Relaxed point defects in GeCo7Sc4 (P-3m1)

Each is one defect in a periodic cell, named by the atoms that it adds and removes. Nearby atoms may have rearranged, and its site needn't be the most stable one. Unless it was free, the lattice is the bulk crystal's, which may come from another functional.

One interstitial H atom (Co21Ge3HSc12, net moment 26.9 μB), relaxed in r2SCAN with the lattice free:
37
Lattice="0.0273 -0.0158 8.1671 7.3627 4.2758 0.0161 -7.3412 4.2384 -0.0323" pbc="T T T"
Ge -0.005 0.014 0.005
Ge -2.453 4.259 -0.016
Ge 2.447 4.262 0.005
Sc -0.036 2.864 0.579
Sc 4.89 2.875 0.587
Sc 2.439 7.106 0.571
Co -3.693 4.975 2.044
Co 1.253 0.727 2.079
Co -2.449 2.804 2.058
Co 2.459 2.816 2.079
Co -1.19 4.984 2.058
Co 1.204 4.992 2.057
Co 3.717 4.996 2.071
Co 6.104 5.001 2.074
Co 0.016 7.062 2.055
Sc 0.06 2.809 3.567
Sc -2.367 7.061 3.553
Sc 2.527 7.06 3.569
Co 0.07 8.481 4.049
Co -2.39 4.223 4.053
Co 2.515 4.239 4.065
Sc -4.795 5.611 4.538
Sc 0.074 5.645 4.576
Sc 4.973 5.653 4.592
Co -0.063 1.407 6.086
H 1.436 2.014 6.106
Co -3.674 3.513 6.077
Co -1.18 3.524 6.069
Co 3.766 3.545 6.093
Co 1.212 3.616 6.086
Co -2.417 5.69 6.077
Co 2.497 5.696 6.088
Co 1.296 7.745 6.077
Co -1.201 7.768 6.072
Sc -2.44 1.411 7.576
Sc -4.851 5.644 7.625
Sc 0.02 5.672 7.576
